Relaxed structures from a DFT study of a Ga vacancy near the interface of Al2O3 on GaN(0001)

They can include metastable forms and reference structures, such as a clean host or a free molecule. Learned potentials proposed many of the starting structures, and made any amorphous part.

A periodic cell (Al52Ga74H4N75O79, charge +1, net moment 2 μB), relaxed in r2SCAN:
284
Lattice="11.4785 0 0 -0.4415 11.47 0 -0.3313 -0.3754 23.6772" pbc="T T T"
N 7.888 5.492 0.041
N 0.822 10.094 0.045
N 8.766 2.45 0.101
N 2.542 4.004 0.099
N 10.978 4.788 0.139
N 6.564 0.175 0.244
N 0.359 1.694 0.198
N 4.776 6.262 0.171
N 6.995 8.553 0.16
N 3.941 9.366 0.223
N 1.708 7.069 0.261
N 10.074 7.835 0.275
N 9.183 10.902 0.259
Ga 5.183 1.484 0.695
Ga 2.179 2.193 0.722
Ga 7.38 3.736 0.68
Ga 10.494 3.011 0.78
Ga 4.332 4.471 0.76
Ga 1.246 5.254 0.818
Ga 9.599 6.016 0.809
Ga 6.58 6.752 0.782
Ga 3.506 7.573 0.832
Ga 0.363 8.366 0.84
Ga 5.704 9.832 0.849
Ga 2.569 10.628 0.764
Ga 10.988 11.343 0.8
Ga 8.325 0.731 0.854
Ga 8.719 9.093 0.878
N 5.193 1.466 2.68
N 2.118 2.225 2.688
N 10.505 2.996 2.729
N 7.403 3.75 2.679
N 4.315 4.513 2.718
N 6.538 6.812 2.739
N 2.547 10.648 2.725
N 10.959 11.4 2.747
N 8.296 0.715 2.782
N 1.234 5.293 2.755
N 9.617 6.047 2.759
N 3.445 7.587 2.767
N 0.359 8.361 2.776
N 8.734 9.119 2.808
N 5.661 9.881 2.781
Ga 5.644 3.242 3.344
Ga 6.517 0.212 3.384
Ga 3.437 0.962 3.361
Ga 0.356 1.724 3.37
Ga 8.729 2.507 3.381
Ga 2.554 4.004 3.368
Ga 10.944 4.778 3.387
Ga 7.845 5.524 3.367
Ga 4.769 6.298 3.366
Ga 1.676 7.077 3.405
Ga 10.066 7.835 3.404
Ga 6.967 8.595 3.416
Ga 3.877 9.386 3.382
Ga 0.8 10.142 3.416
Ga 9.184 10.912 3.408
N 6.508 0.226 5.338
N 3.413 0.982 5.323
N 0.334 1.74 5.331
N 8.723 2.509 5.341
N 5.629 3.268 5.305
N 2.529 4.031 5.323
N 10.926 4.795 5.337
N 7.835 5.559 5.321
N 4.749 6.335 5.317
N 3.857 9.411 5.334
N 1.649 7.098 5.351
N 10.055 7.86 5.362
N 6.956 8.634 5.365
N 0.773 10.158 5.367
N 9.17 10.928 5.362
Ga 4.3 4.549 5.936
Ga 11.373 -0.033 6.002
Ga 8.273 0.724 5.987
Ga 5.175 1.495 5.963
Ga 2.092 2.255 5.983
Ga 10.491 3.016 5.979
Ga 7.388 3.782 5.958
Ga 1.208 5.312 5.985
Ga 9.598 6.068 5.962
Ga 6.515 6.84 5.961
Ga 3.422 7.618 5.954
Ga 0.339 8.378 6.016
Ga 8.73 9.142 5.986
Ga 5.618 9.917 5.979
Ga 2.535 10.678 5.994
N 5.148 1.514 7.915
N 2.068 2.273 7.947
N 10.478 3.028 7.941
N 7.376 3.797 7.912
N 4.283 4.578 7.879
N 1.177 5.333 7.934
N 9.578 6.088 7.919
N 6.514 6.877 7.909
N 3.408 7.653 7.885
N 5.599 9.948 7.939
N 11.36 -0.019 7.971
N 8.259 0.722 7.958
N 0.323 8.412 7.992
N 8.732 9.162 7.951
N 2.506 10.699 7.961
Ga 8.703 2.522 8.541
Ga 5.592 3.301 8.518
Ga 2.526 4.075 8.547
Ga 7.813 5.585 8.549
Ga 4.723 6.374 8.496
Ga 10.042 7.855 8.543
Ga 6.942 8.678 8.525
Ga 6.466 0.268 8.59
Ga 3.394 1.012 8.596
Ga 0.311 1.758 8.61
Ga 10.889 4.826 8.575
Ga 1.667 7.124 8.625
Ga 3.827 9.414 8.564
Ga 0.756 10.19 8.624
Ga 9.166 10.941 8.608
N 4.752 6.404 10.412
N 8.689 2.529 10.485
N 5.574 3.326 10.456
N 2.545 4.071 10.498
N 7.774 5.583 10.515
N 1.76 7.049 10.486
N 6.928 8.741 10.47
N 3.791 9.448 10.528
N 6.416 0.326 10.568
N 3.369 1.041 10.565
N 0.277 1.783 10.597
N 10.842 4.836 10.556
N 9.921 7.795 10.55
O 0.82 10.537 10.552
N 9.196 10.95 10.604
Ga 7.33 3.784 11.049
Ga 1.191 5.388 11.021
Ga 6.46 6.915 11.029
Ga 2.059 2.341 11.147
Ga 10.421 3.046 11.127
Ga 4.309 4.655 11.054
Ga 3.391 7.63 11.132
Ga 5.571 9.978 11.085
Ga 8.218 0.765 11.172
Ga 5.068 1.635 11.223
N 10.987 8.301 11.184
Ga 8.658 9.204 11.167
Ga 2.558 10.738 11.209
Ga -0.145 0.048 11.35
Ga 9.477 5.993 11.302
H 8.275 0.703 12.707
O 6.504 7.324 12.813
O 7.251 3.379 12.877
O 4.715 4.814 12.904
O 1.009 5.191 12.855
O 3.821 7.504 12.946
O 5.374 9.957 12.933
O 4.577 2.09 13.034
O 1.75 2.617 12.964
O 8.989 8.872 12.978
O 10.338 3.039 13.069
O 8.985 6.076 13.16
O 2.588 10.901 13.155
O 0.022 0.049 13.464
Al 8.016 7.547 13.663
Al 5.573 3.398 13.767
Al 0.44 3.724 13.76
Al 5.267 8.285 13.841
Al 8.676 2.864 13.86
O 0.3 8.026 13.927
Al 3.957 6.037 13.963
Al 4.202 10.755 13.982
Al 0.835 6.433 14.092
Al 2.903 2.569 14.316
Al 10.31 8.83 14.26
Al 1.23 11.242 14.295
O 8.639 1.25 14.719
Al 10.232 0.363 14.867
O -0.371 5.237 14.858
O 2.416 6.13 14.869
O 6.933 8.486 14.874
O 4.135 3.713 15.034
Al 9.27 5.659 14.963
O 4.264 9.352 15.036
O 5.266 0.532 15.07
O 5.069 6.784 15.078
O 6.628 2.883 15.206
O 8.958 3.925 15.19
O 9.445 7.515 15.196
O 9.438 10.14 15.209
O 2.412 1.1 15.284
O 1.36 3.321 15.279
Al 6.963 1.084 15.517
O 0.846 10.178 15.564
O 7.479 5.806 15.697
Al 7.942 9.509 15.937
O 10.907 1.312 16.218
Al 6.468 7.206 16.168
Al 7.475 4.065 16.332
O 7.044 10.92 16.351
Al 1.107 2.002 16.533
Al -0.172 4.944 16.624
Al 2.384 6.442 16.607
Al 4.641 0.853 16.731
Al 4.045 9.099 16.73
Al 4.379 3.981 16.767
O 2.523 8.192 16.869
O 9.691 5.711 17.046
Al 1.017 9.244 16.973
O 0.748 6.29 17.066
O 6.282 1.389 17.234
Al 9.59 7.511 17.195
O 7.938 8.214 17.153
O 3.869 2.357 17.313
O 5.98 4.423 17.43
O 5.298 7.97 17.373
O 10.818 8.822 17.401
O 0.011 3.396 17.452
O 3.291 5.205 17.483
O 4.014 10.725 17.508
Al 9.943 2.242 17.63
O 8.639 3.51 17.697
Al 7.307 0.213 17.95
O 8.876 0.878 18.206
O 1.65 1.389 18.17
O 1.646 9.851 18.561
Al 9.094 4.983 18.672
Al 3.321 2.299 19.033
O 9.788 7.298 19.05
Al 5.107 7.632 19.103
Al 10.337 9.216 19.131
O 6.025 10.774 19.217
Al 1.6 -0.043 19.259
O 10.629 2.081 19.347
O 2.142 3.662 19.348
Al 5.918 4.586 19.264
O -0.551 10.951 19.275
Al 0.332 3.393 19.398
O 10.751 4.89 19.419
Al 2.962 5.29 19.414
O 3.812 8.798 19.447
O 8.748 10.058 19.368
Al 4.188 10.631 19.428
O 4.694 5.972 19.474
O 1.741 6.625 19.509
Al 9.929 0.424 19.583
O 3.497 0.582 19.641
O 4.813 3.24 19.703
O 7.608 5.07 19.674
Al 2.005 8.425 19.704
Al -0.147 6.625 19.793
O 6.547 8.041 19.946
Al 7.182 9.621 19.865
O 0.197 8.481 20.124
O 1.628 -0.279 21.157
O 9.309 0.615 21.303
O 6.764 2.079 21.319
O 0.543 3.551 21.317
O 3.078 5.092 21.327
O 4.058 10.608 21.362
O 5.854 4.755 21.512
O 10.817 6.273 21.537
O 2.105 8.656 21.514
O 3.414 2.267 21.563
Al 5.264 2.917 21.583
O 9.011 3.825 21.579
O 7.278 9.728 21.632
Al 3.215 0.44 21.709
Al 7.653 5.1 21.669
O 8.058 6.886 21.716
O 10.065 9.253 21.736
O 4.87 7.626 21.756
Al 0.518 9.577 21.776
Al 8.375 2.111 21.892
Al 2.246 3.615 21.897
Al 10.646 4.493 21.943
Al 6.673 8.043 21.907
Al 4.513 5.877 21.986
Al 9.672 7.505 22.118
Al 3.724 8.994 22.057
Al 8.798 10.475 22.111
H 6.26 -0.234 22.9
H 0.018 1.305 22.853
H 1.377 6.721 22.918
N 5.283 2.863 23.648
N 3.121 0.51 23.672

A periodic cell (Al52Ga74H4N75O79, net moment 1 μB), relaxed in r2SCAN:
284
Lattice="11.4785 0 0 -0.4415 11.47 0 -0.3313 -0.3754 23.6772" pbc="T T T"
N 7.878 5.506 0.04
N 0.809 10.102 0.046
N 8.754 2.464 0.101
N 2.535 4.012 0.092
N 10.964 4.8 0.139
N 6.553 0.184 0.228
N 0.348 1.701 0.187
N 4.768 6.271 0.171
N 1.699 7.075 0.25
N 6.985 8.564 0.15
N 3.929 9.375 0.206
N 10.062 7.846 0.281
N 9.169 10.907 0.264
Ga 5.174 1.494 0.684
Ga 2.17 2.201 0.71
Ga 7.369 3.749 0.678
Ga 8.311 0.742 0.845
Ga 10.485 3.02 0.771
Ga 4.324 4.478 0.754
Ga 1.238 5.259 0.807
Ga 9.587 6.024 0.808
Ga 6.57 6.764 0.777
Ga 3.498 7.582 0.819
Ga 0.356 8.37 0.834
Ga 5.692 9.841 0.832
Ga 2.562 10.635 0.753
Ga 10.977 11.352 0.795
Ga 8.704 9.1 0.878
N 5.19 1.467 2.665
N 2.113 2.225 2.672
N 10.5 2.997 2.716
N 7.397 3.754 2.671
N 4.31 4.511 2.71
N 1.23 5.29 2.742
N 6.533 6.811 2.731
N 2.544 10.646 2.711
N 10.953 11.4 2.736
N 8.287 0.716 2.769
N 9.611 6.044 2.751
N 3.441 7.585 2.752
N 0.356 8.356 2.764
N 8.726 9.116 2.801
N 5.657 9.88 2.762
Ga 3.434 0.963 3.342
Ga 5.64 3.241 3.337
Ga 6.508 0.21 3.37
Ga 0.353 1.726 3.355
Ga 8.724 2.509 3.367
Ga 2.55 4.002 3.358
Ga 10.941 4.777 3.379
Ga 7.841 5.524 3.363
Ga 4.764 6.295 3.357
Ga 1.674 7.072 3.392
Ga 10.062 7.831 3.39
Ga 6.958 8.593 3.406
Ga 3.875 9.381 3.366
Ga 0.797 10.139 3.4
Ga 9.176 10.911 3.392
N 6.502 0.214 5.317
N 3.417 0.977 5.295
N 0.336 1.735 5.307
N 8.723 2.503 5.32
N 5.631 3.258 5.293
N 2.53 4.021 5.308
N 10.927 4.787 5.323
N 7.837 5.55 5.312
N 4.749 6.321 5.304
N 1.653 7.081 5.331
N 10.055 7.844 5.339
N 6.951 8.621 5.347
N 3.862 9.393 5.31
N 0.776 10.145 5.342
N 9.163 10.916 5.336
Ga 4.3 4.535 5.929
Ga 3.422 7.605 5.943
Ga 11.37 -0.041 5.967
Ga 8.266 0.718 5.96
Ga 5.175 1.484 5.953
Ga 2.096 2.242 5.968
Ga 10.491 3.007 5.964
Ga 7.39 3.771 5.952
Ga 1.21 5.298 5.977
Ga 9.6 6.057 5.959
Ga 6.514 6.827 5.952
Ga 0.341 8.358 5.989
Ga 8.729 9.124 5.961
Ga 5.619 9.905 5.969
Ga 2.547 10.669 5.958
N 11.357 -0.037 7.913
N 8.25 0.714 7.914
N 5.154 1.496 7.901
N 2.081 2.25 7.921
N 10.48 3.012 7.915
N 7.383 3.78 7.901
N 4.288 4.555 7.869
N 1.183 5.308 7.921
N 9.587 6.07 7.913
N 6.517 6.851 7.894
N 3.409 7.627 7.869
N 0.332 8.377 7.949
N 8.733 9.126 7.91
N 5.606 9.926 7.925
N 2.536 10.684 7.901
Ga 8.713 2.497 8.527
Ga 5.602 3.279 8.512
Ga 2.531 4.049 8.543
Ga 7.821 5.567 8.544
Ga 4.726 6.353 8.489
Ga 10.055 7.842 8.532
Ga 6.949 8.651 8.511
Ga 3.828 9.39 8.549
Ga 0.777 10.168 8.526
Ga 9.153 10.918 8.543
Ga 6.472 0.248 8.58
Ga 3.401 0.985 8.584
Ga 0.319 1.734 8.582
Ga 10.897 4.802 8.573
Ga 1.669 7.098 8.62
N 5.596 3.297 10.448
N 4.759 6.373 10.399
O 0.872 10.464 10.379
N 0.297 1.748 10.541
N 8.707 2.495 10.467
N 2.559 4.034 10.491
N 7.788 5.557 10.509
N 1.765 7.002 10.478
N 9.939 7.784 10.544
N 6.929 8.693 10.451
N 3.789 9.406 10.505
N 9.145 10.915 10.481
N 6.421 0.295 10.558
N 3.386 1.004 10.552
N 10.854 4.805 10.552
Ga 7.358 3.749 11.038
Ga 4.325 4.624 11.046
Ga 1.203 5.343 11.036
Ga 6.464 6.88 11.029
Ga 2.062 2.291 11.129
Ga 10.449 2.995 11.115
Ga 3.393 7.592 11.132
Ga 8.659 9.194 11.131
Ga 5.571 9.938 11.053
Ga 8.242 0.72 11.154
Ga 5.079 1.605 11.215
N -0.479 8.256 11.218
Ga 2.535 10.692 11.19
Ga -0.127 -0.078 11.26
Ga 9.494 5.972 11.292
H 8.302 0.662 12.692
O 6.497 7.274 12.819
O 7.314 3.365 12.874
O 4.787 4.811 12.876
O 1.028 5.146 12.882
O 3.796 7.41 12.95
O 5.357 9.862 12.885
O 4.623 2.118 13.033
O 1.861 2.617 12.955
O 8.956 8.856 12.955
O 10.377 3.057 13.054
O 2.599 10.86 13.117
O 9.013 6.076 13.154
Al 5.645 3.419 13.742
Al 8 7.531 13.666
Al 0.51 3.614 13.768
Al 5.232 8.23 13.82
Al 8.744 2.858 13.863
Al 4.225 10.719 13.932
Al 3.962 5.944 13.999
O 0.302 8.02 13.996
O 0.235 0.449 14.124
Al 0.843 6.411 14.102
Al 10.283 8.823 14.205
Al 3.049 2.5 14.273
Al 1.833 -0.18 14.448
O 8.679 1.276 14.751
O 5.47 0.431 14.946
O -0.327 5.209 14.909
Al 9.293 5.659 14.947
O 2.408 6.102 14.91
O 6.923 8.503 14.87
O 4.131 3.807 15.004
O 4.238 9.313 14.998
Al 10.271 0.413 15.097
O 5.063 6.763 15.088
O 3.01 0.982 15.247
O 6.621 2.922 15.216
O 8.964 3.935 15.202
O 9.444 7.52 15.179
O 9.471 10.134 15.213
O 1.366 3.057 15.293
Al 7.004 1.097 15.518
O 7.484 5.837 15.666
O 1.176 10.191 15.715
Al 7.942 9.536 15.928
Al 6.462 7.227 16.158
Al 7.462 4.115 16.325
O 7.163 10.98 16.436
Al 4.489 0.852 16.489
O 10.711 1.355 16.553
Al 2.38 6.439 16.64
Al 0.871 2.117 16.725
Al -0.211 5.033 16.682
Al 4.029 9.118 16.695
Al 4.37 3.993 16.758
O 9.672 5.768 17.029
O 2.565 8.155 16.98
O 0.736 6.357 17.116
O 7.942 8.237 17.143
Al 1.066 9.209 17.053
O 6.17 1.382 17.155
Al 9.591 7.559 17.153
O 3.859 2.393 17.302
O 5.963 4.48 17.423
O 5.304 8.007 17.365
O 10.826 8.848 17.43
O -0.007 3.51 17.529
O 3.263 5.191 17.513
O 3.975 10.745 17.451
Al 9.769 2.328 17.802
O 8.584 3.652 17.753
Al 7.189 0.286 17.977
O 1.617 1.413 18.187
O 8.682 1.02 18.442
O 1.646 9.861 18.639
Al 9.07 5.181 18.711
Al 3.328 2.314 18.996
O 9.742 7.243 19.035
Al 5.097 7.657 19.089
Al 10.319 9.259 19.138
O 5.957 10.783 19.22
Al 1.579 -0.017 19.282
Al 5.905 4.618 19.251
O -0.58 10.99 19.29
O 10.606 2.124 19.413
O 2.131 3.66 19.395
Al 2.958 5.292 19.43
O 8.729 10.08 19.374
Al 4.123 10.646 19.367
Al 0.31 3.439 19.456
O 10.72 4.924 19.468
O 4.681 5.998 19.48
O 3.802 8.803 19.477
Al 9.888 0.45 19.626
O 3.455 0.606 19.642
O 1.726 6.621 19.552
O 4.805 3.268 19.704
O 7.57 5.144 19.705
Al 1.998 8.418 19.73
Al -0.157 6.643 19.812
O 6.535 8.069 19.942
Al 7.146 9.66 19.854
O 0.158 8.478 20.117
O 1.598 -0.254 21.177
O 9.308 0.63 21.348
O 6.75 2.091 21.323
O 0.529 3.583 21.344
O 3.074 5.107 21.338
O 4.023 10.627 21.349
O 5.837 4.767 21.532
O 2.073 8.668 21.526
O 3.42 2.281 21.581
Al 5.253 2.934 21.58
O 8.988 3.848 21.585
O 10.806 6.303 21.559
O 7.256 9.755 21.626
Al 3.204 0.457 21.703
Al 7.63 5.125 21.672
O 8.047 6.912 21.722
O 10.049 9.271 21.738
O 4.859 7.641 21.76
Al 0.499 9.599 21.787
Al 8.36 2.131 21.895
Al 2.245 3.625 21.889
Al 10.621 4.521 21.947
Al 6.658 8.065 21.894
Al 4.506 5.894 21.988
Al 3.708 9.013 22.035
Al 9.657 7.527 22.13
Al 8.777 10.485 22.122
H 0.004 1.308 22.843
H 6.248 -0.222 22.884
H 1.365 6.727 22.907
N 5.277 2.873 23.648
N 3.11 0.518 23.667

A periodic cell (Al52Ga74H4N75O79, charge +1), relaxed in r2SCAN:
284
Lattice="11.4785 0 0 -0.4415 11.47 0 -0.3313 -0.3754 23.6772" pbc="T T T"
N 7.887 5.5 0.039
N 0.821 10.1 0.042
N 8.766 2.462 0.1
N 2.543 4.011 0.1
N 10.976 4.796 0.14
N 6.561 0.185 0.24
N 0.359 1.706 0.193
N 4.774 6.268 0.171
N 6.991 8.561 0.159
N 3.938 9.372 0.22
N 1.709 7.076 0.261
N 10.072 7.843 0.276
N 9.181 10.911 0.255
Ga 5.182 1.494 0.699
Ga 2.178 2.202 0.726
Ga 7.379 3.745 0.683
Ga 8.322 0.743 0.849
Ga 10.493 3.021 0.783
Ga 4.331 4.48 0.766
Ga 1.246 5.26 0.818
Ga 9.597 6.024 0.811
Ga 6.578 6.758 0.781
Ga 3.508 7.58 0.834
Ga 0.363 8.373 0.84
Ga 5.701 9.843 0.846
Ga 2.569 10.636 0.763
Ga 10.988 11.356 0.791
Ga 8.716 9.103 0.876
N 5.194 1.481 2.682
N 2.12 2.237 2.691
N 10.505 3.009 2.731
N 7.403 3.765 2.679
N 4.317 4.525 2.724
N 6.539 6.821 2.735
N 2.552 10.662 2.72
N 10.961 11.418 2.733
N 8.293 0.733 2.775
N 1.237 5.3 2.751
N 9.619 6.059 2.759
N 3.452 7.598 2.766
N 0.365 8.372 2.774
N 8.733 9.133 2.805
N 5.658 9.896 2.776
Ga 6.517 0.225 3.384
Ga 3.44 0.975 3.364
Ga 0.357 1.738 3.373
Ga 8.729 2.524 3.384
Ga 5.648 3.257 3.352
Ga 2.556 4.017 3.376
Ga 10.948 4.791 3.391
Ga 7.847 5.538 3.37
Ga 4.773 6.31 3.376
Ga 1.685 7.082 3.397
Ga 10.068 7.849 3.399
Ga 6.96 8.605 3.405
Ga 3.877 9.396 3.386
Ga 0.803 10.162 3.401
Ga 9.186 10.934 3.39
N 6.509 0.241 5.337
N 3.419 0.998 5.325
N 0.336 1.757 5.334
N 8.724 2.533 5.343
N 5.638 3.287 5.313
N 2.533 4.046 5.331
N 10.934 4.811 5.338
N 7.843 5.579 5.322
N 4.76 6.348 5.327
N 1.668 7.097 5.336
N 6.942 8.645 5.345
N 3.853 9.42 5.339
N 0.781 10.188 5.345
N 9.173 10.964 5.336
N 10.062 7.885 5.358
Ga 4.305 4.563 5.947
Ga 8.711 9.183 5.931
Ga 11.374 -0.019 5.997
Ga 8.274 0.749 5.984
Ga 5.179 1.514 5.966
Ga 2.096 2.27 5.986
Ga 10.493 3.035 5.989
Ga 7.396 3.807 5.975
Ga 1.211 5.326 6.003
Ga 9.606 6.083 5.962
Ga 6.526 6.855 5.974
Ga 3.428 7.625 5.97
Ga 0.379 8.397 5.962
Ga 5.616 9.93 5.978
Ga 2.537 10.694 5.997
N 5.15 1.538 7.918
N 2.073 2.285 7.949
N 10.479 3.05 7.946
N 7.393 3.839 7.933
N 4.292 4.593 7.889
N 9.605 6.143 7.916
N 6.537 6.894 7.928
N 3.415 7.651 7.904
N 0.399 8.437 7.912
N 8.692 9.233 7.87
N 5.593 9.962 7.938
N 11.36 -0.012 7.971
N 8.253 0.754 7.952
N 1.18 5.344 7.955
N 2.508 10.713 7.967
Ga 10.084 7.977 8.336
Ga 5.607 3.323 8.527
Ga 4.745 6.386 8.511
Ga 6.952 8.705 8.524
Ga 6.464 0.283 8.582
Ga 3.397 1.024 8.596
Ga 0.314 1.772 8.603
Ga 8.707 2.544 8.552
Ga 2.535 4.085 8.558
Ga 10.886 4.857 8.624
Ga 7.863 5.627 8.588
Ga 3.827 9.42 8.565
Ga 0.755 10.194 8.619
Ga 9.153 10.974 8.609
Ga 1.659 7.131 8.656
N 9.981 8.299 10.253
N 4.798 6.406 10.43
N 8.675 2.531 10.497
N 5.587 3.331 10.467
N 2.568 4.063 10.51
N 1.767 7.046 10.53
N 6.949 8.769 10.477
N 3.789 9.443 10.529
N 6.397 0.328 10.553
N 3.354 1.016 10.566
N 0.31 1.734 10.59
N 10.877 4.681 10.587
N 7.864 5.609 10.572
N 10.51 7.228 10.573
O 0.77 10.404 10.599
N 9.166 11.036 10.612
Ga 1.184 5.362 11.021
Ga 6.517 6.931 11.041
Ga 10.427 2.944 11.143
Ga 7.341 3.806 11.064
Ga 4.325 4.66 11.066
Ga 3.417 7.623 11.137
Ga 5.566 9.985 11.08
Ga 8.176 0.792 11.188
Ga 5.06 1.628 11.213
Ga 2.068 2.334 11.153
Ga 8.653 9.299 11.218
Ga 2.532 10.71 11.204
Ga -0.148 0.036 11.34
Ga 9.577 5.832 11.513
H 8.18 0.686 12.722
O 6.567 7.358 12.82
O 7.244 3.385 12.89
O 4.712 4.805 12.927
O 1.011 5.114 12.858
O 3.871 7.526 12.945
O 5.392 9.977 12.934
O 4.581 2.056 13.029
O 1.745 2.546 12.977
O 9.112 8.821 12.967
O 10.325 2.991 13.101
O 2.575 10.868 13.161
O 8.937 5.995 13.293
O -0.001 0.033 13.451
Al 8.087 7.557 13.68
O 0.266 7.927 13.728
Al 5.56 3.376 13.773
Al 0.442 3.665 13.774
Al 5.316 8.3 13.838
Al 8.653 2.875 13.895
Al 3.979 6.064 13.953
Al 4.203 10.758 13.977
Al 0.831 6.377 14.062
Al 2.892 2.495 14.335
Al 10.435 8.86 14.339
Al 1.19 11.177 14.275
O 8.617 1.245 14.724
O 2.428 6.129 14.843
Al 10.206 0.372 14.856
O -0.354 5.196 14.883
O 6.973 8.481 14.882
O 4.129 3.635 15.044
O 4.295 9.359 15.037
O 5.245 0.537 15.084
Al 9.277 5.645 15.061
O 5.096 6.787 15.079
O 6.63 2.878 15.21
O 8.956 3.903 15.248
O 9.515 7.527 15.248
O 9.416 10.153 15.201
O 2.36 1 15.307
O 1.384 3.265 15.285
O 0.675 9.973 15.413
Al 6.95 1.079 15.521
O 7.495 5.801 15.796
Al 7.949 9.519 15.952
O 10.893 1.304 16.22
Al 6.483 7.212 16.184
Al 7.458 4.048 16.369
O 7.024 10.916 16.36
Al 1.09 1.98 16.549
Al -0.146 4.956 16.649
Al 2.402 6.453 16.579
Al 4.061 9.103 16.728
Al 4.641 0.849 16.751
Al 4.358 3.956 16.768
O 2.529 8.209 16.831
Al 0.992 9.211 16.948
O 0.762 6.329 17.038
O 9.717 5.713 17.065
O 6.278 1.393 17.244
Al 9.588 7.519 17.208
O 7.939 8.229 17.172
O 3.846 2.337 17.331
O 5.955 4.388 17.444
O 5.299 7.969 17.379
O 10.803 8.836 17.426
O 0.015 3.396 17.454
O 3.279 5.203 17.468
O 4.014 10.721 17.516
Al 9.932 2.251 17.633
O 8.63 3.517 17.735
Al 7.304 0.215 17.956
O 8.873 0.88 18.205
O 1.627 1.379 18.183
O 1.626 9.85 18.522
Al 9.093 4.995 18.689
Al 3.322 2.297 19.059
O 9.782 7.294 19.065
Al 5.1 7.632 19.109
Al 10.327 9.223 19.153
O 6.021 10.778 19.223
Al 1.593 -0.052 19.262
O 10.62 2.088 19.349
O 2.139 3.663 19.346
Al 5.91 4.584 19.27
O -0.559 10.953 19.296
Al 0.33 3.39 19.404
O 10.76 4.896 19.421
Al 2.954 5.293 19.409
O 3.801 8.801 19.438
O 8.739 10.066 19.371
Al 4.189 10.631 19.434
O 4.683 5.97 19.467
O 1.734 6.63 19.5
Al 9.922 0.432 19.586
O 3.491 0.573 19.64
O 4.81 3.236 19.715
O 7.597 5.084 19.679
Al 1.998 8.429 19.696
Al -0.149 6.63 19.804
O 6.539 8.044 19.949
Al 7.175 9.622 19.867
O 0.197 8.485 20.125
O 1.632 -0.287 21.156
O 9.303 0.623 21.304
O 6.762 2.086 21.322
O 0.54 3.552 21.32
O 3.07 5.097 21.323
O 4.058 10.607 21.363
O 5.848 4.761 21.512
O 10.816 6.278 21.543
O 2.104 8.655 21.507
O 3.403 2.267 21.554
Al 5.262 2.921 21.59
O 9.009 3.834 21.574
O 7.273 9.732 21.632
Al 3.212 0.439 21.712
Al 7.647 5.108 21.671
O 8.054 6.893 21.717
O 10.06 9.256 21.728
O 4.864 7.627 21.751
Al 0.518 9.576 21.779
Al 8.374 2.12 21.893
Al 2.242 3.619 21.9
Al 10.644 4.497 21.947
Al 6.667 8.048 21.91
Al 4.505 5.879 21.988
Al 9.668 7.51 22.121
Al 3.72 8.994 22.058
Al 8.793 10.48 22.109
H 0.019 1.325 22.849
H 6.254 -0.222 22.896
H 1.378 6.728 22.918
N 5.28 2.871 23.648
N 3.12 0.518 23.671
